Relaxed structures from a DFT study of the etch step CH3F(g) → CH3 (on 1 O) + F (on 1 Ti) (CH3F breaking its C-F bond) on bare anatase TiO2(101)

They can include metastable forms and reference structures, such as a clean host or a free molecule. Learned potentials proposed many of the starting structures, and made any amorphous part.

A slab (CFH3O96Ti48), relaxed in r2SCAN+rVV10 with the first 36 atoms held:
149
Lattice="11.3252 0 0 0 10.2475 0 0 0 27.5" pbc="T T F"
O 3.773 1.525 6
O 7.548 1.525 6
O 11.323 1.525 6
O 1.885 6.649 6
O 5.661 6.649 6
O 9.436 6.649 6
O 1.886 3.627 6.66
O 5.661 3.627 6.66
O 9.436 3.627 6.66
O 3.773 8.751 6.66
O 7.548 8.751 6.66
O 11.323 8.751 6.66
Ti 3.774 3.12 6.878
Ti 7.549 3.12 6.878
Ti 11.324 3.12 6.878
Ti 1.886 8.243 6.878
Ti 5.661 8.243 6.878
Ti 9.436 8.243 6.878
Ti 3.773 0.345 7.408
Ti 7.548 0.345 7.408
Ti 11.323 0.345 7.408
O 3.773 5.083 7.402
O 7.548 5.083 7.402
O 11.323 5.083 7.402
Ti 1.885 5.469 7.408
Ti 5.66 5.469 7.408
Ti 9.435 5.469 7.408
O 1.886 10.207 7.402
O 5.661 10.207 7.402
O 9.436 10.207 7.402
O 3.773 2.171 8.378
O 7.549 2.171 8.378
O 11.324 2.171 8.378
O 1.886 7.295 8.378
O 5.661 7.295 8.378
O 9.436 7.295 8.378
O 7.549 10.164 9.449
O 1.886 5.037 9.456
O 5.66 5.039 9.451
O 9.437 5.039 9.451
O 3.773 10.165 9.45
O 11.324 10.165 9.451
Ti 3.773 1.671 10.321
Ti 7.549 1.67 10.321
Ti 11.324 1.669 10.322
Ti 1.887 6.785 10.321
Ti 5.661 6.793 10.322
Ti 9.437 6.792 10.322
O 1.886 2.069 10.372
O 5.661 2.07 10.37
O 9.436 2.07 10.371
O -0.001 7.19 10.372
O 3.773 7.19 10.371
O 7.549 7.192 10.37
O 3.773 3.563 10.947
O 7.548 3.564 10.946
O 11.324 3.564 10.948
O 1.886 8.687 10.939
O 5.661 8.688 10.94
O 9.437 8.688 10.94
Ti 1.885 3.947 11.004
Ti 5.661 3.951 10.991
Ti 9.436 3.951 10.992
Ti 0 9.072 10.989
Ti 3.771 9.073 10.987
Ti 7.548 9.072 10.987
O 0.001 0.608 11.845
O 3.77 0.608 11.844
O 7.548 0.607 11.842
O 1.886 5.727 11.848
O 5.662 5.732 11.844
O 9.436 5.731 11.845
O 1.886 3.518 12.978
O 5.657 3.527 12.96
O 9.44 3.526 12.962
O 7.549 8.649 12.955
O 0.001 8.65 12.955
O 3.772 8.65 12.954
Ti 3.771 0.188 13.808
Ti 7.547 0.188 13.808
Ti 11.324 0.187 13.81
Ti 1.886 5.295 13.817
Ti 5.664 5.31 13.815
Ti 9.438 5.307 13.817
O 1.886 0.571 13.871
O 5.66 0.575 13.857
O 9.437 0.575 13.857
O 0 5.69 13.862
O 3.773 5.692 13.86
O 7.549 5.693 13.861
O 7.549 2.067 14.427
O 1.886 7.189 14.43
O 5.662 7.189 14.43
O 9.437 7.189 14.431
O -0.001 2.062 14.453
O 3.773 2.062 14.454
Ti 1.884 2.46 14.527
Ti 5.659 2.468 14.481
Ti 9.435 2.465 14.485
Ti 0 7.588 14.476
Ti 3.77 7.585 14.472
Ti 7.549 7.593 14.478
O 3.779 9.34 15.343
O 7.55 9.343 15.345
O 11.316 9.34 15.344
O 1.887 4.222 15.365
O 5.661 4.223 15.354
O 9.437 4.223 15.356
O 5.682 1.977 16.425
O 9.417 1.974 16.429
O 0.001 7.092 16.423
O 3.773 7.093 16.422
O 7.549 7.091 16.428
O 1.882 1.968 16.476
Ti 1.892 3.79 17.406
Ti 5.659 3.8 17.398
Ti 9.44 3.8 17.399
O 0.001 4.187 17.404
O 3.777 4.195 17.395
O 7.547 4.188 17.401
Ti 0.002 8.929 17.378
Ti 3.768 8.935 17.365
Ti 7.55 8.915 17.39
O 1.885 9.325 17.362
O 5.665 9.31 17.375
O 9.432 9.308 17.381
Ti 5.671 1.017 17.913
Ti 9.429 1.019 17.923
Ti 7.549 6.143 17.927
Ti 0.004 6.151 17.925
Ti 3.771 6.157 17.927
Ti 1.877 1.014 18.014
O 3.791 0.519 18.132
O 11.307 0.524 18.126
O 7.548 0.508 18.165
O 5.66 5.644 18.16
O 9.438 5.643 18.154
O 1.889 5.65 18.156
O 5.648 2.613 18.805
O 9.437 2.618 18.805
O 1.909 2.65 18.837
O 7.546 7.743 18.805
O 0.005 7.754 18.794
O 3.769 7.765 18.795
F 1.852 0.145 20.086
H 3.614 9.63 20.733
H 3.425 1.175 20.857
C 2.95 0.205 20.988
H 2.529 0.093 21.983

A slab (CFH3O96Ti48), relaxed in r2SCAN+rVV10 with the first 36 atoms held:
149
Lattice="11.3252 0 0 0 10.2475 0 0 0 27.5" pbc="T T F"
O 3.773 1.525 6
O 7.548 1.525 6
O 11.323 1.525 6
O 1.885 6.649 6
O 5.661 6.649 6
O 9.436 6.649 6
O 1.886 3.627 6.66
O 5.661 3.627 6.66
O 9.436 3.627 6.66
O 3.773 8.751 6.66
O 7.548 8.751 6.66
O 11.323 8.751 6.66
Ti 3.774 3.12 6.878
Ti 7.549 3.12 6.878
Ti 11.324 3.12 6.878
Ti 1.886 8.243 6.878
Ti 5.661 8.243 6.878
Ti 9.436 8.243 6.878
Ti 3.773 0.345 7.408
Ti 7.548 0.345 7.408
Ti 11.323 0.345 7.408
O 3.773 5.083 7.402
O 7.548 5.083 7.402
O 11.323 5.083 7.402
Ti 1.885 5.469 7.408
Ti 5.66 5.469 7.408
Ti 9.435 5.469 7.408
O 1.886 10.207 7.402
O 5.661 10.207 7.402
O 9.436 10.207 7.402
O 3.773 2.171 8.378
O 7.549 2.171 8.378
O 11.324 2.171 8.378
O 1.886 7.295 8.378
O 5.661 7.295 8.378
O 9.436 7.295 8.378
O 7.549 10.164 9.449
O 1.886 5.037 9.455
O 5.66 5.039 9.451
O 9.437 5.039 9.451
O 3.773 10.164 9.451
O 11.324 10.164 9.451
Ti 3.773 1.669 10.322
Ti 7.549 1.67 10.321
Ti 11.324 1.669 10.322
Ti 1.887 6.786 10.321
Ti 5.661 6.792 10.322
Ti 9.437 6.792 10.322
O 1.886 2.068 10.372
O 5.661 2.069 10.371
O 9.436 2.07 10.371
O -0.001 7.19 10.372
O 3.773 7.19 10.372
O 7.549 7.192 10.369
O -0.001 3.564 10.946
O 3.773 3.563 10.947
O 7.548 3.564 10.946
O 1.886 8.687 10.94
O 5.661 8.688 10.94
O 9.437 8.688 10.94
Ti 1.885 3.947 11.002
Ti 5.661 3.951 10.991
Ti 9.436 3.951 10.99
Ti 0 9.072 10.99
Ti 3.771 9.073 10.989
Ti 7.548 9.072 10.987
O 0.001 0.608 11.845
O 3.772 0.608 11.845
O 7.549 0.606 11.843
O 1.886 5.727 11.848
O 5.661 5.731 11.844
O 9.436 5.732 11.844
O 1.886 3.517 12.976
O 5.656 3.526 12.961
O 9.441 3.526 12.96
O 0 8.65 12.956
O 3.772 8.649 12.956
O 7.549 8.648 12.955
Ti 0 0.187 13.811
Ti 3.771 0.185 13.812
Ti 7.547 0.187 13.808
Ti 1.887 5.295 13.815
Ti 5.663 5.308 13.815
Ti 9.437 5.308 13.816
O 1.886 0.571 13.869
O 5.66 0.572 13.859
O 9.437 0.573 13.858
O 0 5.691 13.862
O 3.773 5.691 13.861
O 7.549 5.692 13.861
O 7.548 2.067 14.423
O 1.886 7.188 14.43
O 5.661 7.188 14.431
O 9.437 7.188 14.432
O -0.001 2.061 14.453
O 3.774 2.061 14.451
Ti 1.885 2.46 14.522
Ti 5.659 2.466 14.483
Ti 9.434 2.465 14.48
Ti 0.001 7.587 14.476
Ti 3.77 7.585 14.476
Ti 7.548 7.591 14.478
O 3.777 9.339 15.346
O 7.548 9.342 15.346
O 11.321 9.34 15.346
O 1.886 4.22 15.362
O 5.661 4.221 15.354
O 9.436 4.222 15.354
O 5.683 1.972 16.427
O 9.411 1.975 16.422
O 0.001 7.092 16.424
O 3.771 7.09 16.423
O 7.549 7.088 16.428
O 1.89 1.966 16.472
Ti 1.885 3.789 17.401
Ti 5.659 3.796 17.396
Ti 9.44 3.797 17.397
O 3.773 4.185 17.399
O 7.55 4.183 17.401
O 11.322 4.19 17.393
Ti 0.003 8.93 17.379
Ti 3.772 8.926 17.379
Ti 7.547 8.911 17.391
O 1.886 9.322 17.378
O 5.666 9.304 17.38
O 9.432 9.305 17.377
Ti 5.669 1.017 17.921
Ti 9.425 1.013 17.909
Ti 3.77 6.148 17.925
Ti 7.549 6.139 17.927
Ti 0.002 6.151 17.925
Ti 1.895 1.011 18.006
O 3.792 0.522 18.123
O 11.304 0.523 18.126
O 7.549 0.504 18.164
O 1.885 5.646 18.155
O 5.661 5.639 18.154
O 9.438 5.638 18.158
O 1.874 2.649 18.833
O 5.659 2.614 18.804
O 9.451 2.609 18.804
O 3.773 7.75 18.794
O 7.55 7.738 18.805
O 11.324 7.754 18.797
F 1.87 0.203 20.102
H 0.214 1.257 20.636
C 1.087 0.822 21.115
H 1.707 1.589 21.57
H 0.821 0.035 21.815
